Relaxed surfaces of KTlZn2B2O6 (P-1)

Miller indices refer to the conventional cell with roughly a = 5.1 Å, b = 10.0 Å, c = 8.6 Å, alpha = 86.1°, beta = 78.8°, gamma = 119.0°. A slab's termination, or an adsorbate's site, needn't be the most stable one. Unless it was free, the lattice is the bulk crystal's, which may come from another functional.

A (001) slab (8 B, 4 K, 24 O, 4 Tl and 8 Zn atoms), relaxed in r2SCAN:
48
Lattice="5.2482 0 0 -0.489 8.6718 0 0 0 29.5487" pbc="T T F"
Tl 0.271 5.766 7.811
K 2.926 1.461 7.934
O 4.221 8.512 8.813
O 1.837 4.134 8.981
O 1.168 7.625 9.091
O 4.044 3.277 9.23
B 3.16 4.31 9.311
B 0.231 8.617 9.311
O 3.658 5.578 9.659
Zn 2.927 7.43 9.773
Zn 0.532 2.993 9.896
O 1.168 1.1 9.957
Zn 4.197 5.672 11.601
O 3.491 7.528 11.684
O 1.025 3.08 11.842
Zn 1.644 1.182 11.888
B 1.559 4.345 12.143
O 0.712 5.406 12.19
O 2.893 4.485 12.438
B 3.85 8.665 12.397
O 3.35 0.914 12.689
O 0.338 0.161 12.931
Tl 4.4 2.979 13.671
K 1.649 7.11 13.78
K 4.842 0.254 15.769
Tl 2.091 4.386 15.878
O 0.905 7.203 16.618
O 3.141 6.45 16.86
O 3.598 2.88 17.111
B 2.152 7.372 17.152
O 0.531 1.959 17.359
B 4.932 3.019 17.406
O 0.218 4.285 17.707
Zn 4.847 6.183 17.66
Zn 2.294 1.693 17.948
O 2.511 8.509 17.864
O 0.075 6.264 19.592
Zn 0.711 4.372 19.653
Zn 3.075 8.606 19.776
O 2.833 1.787 19.89
B 3.331 3.055 20.238
B 0.523 7.419 20.237
O 2.448 4.088 20.318
O -0.414 8.412 20.457
O 4.655 3.231 20.568
O 1.781 7.525 20.736
K 3.565 5.904 21.615
Tl 0.972 1.598 21.738
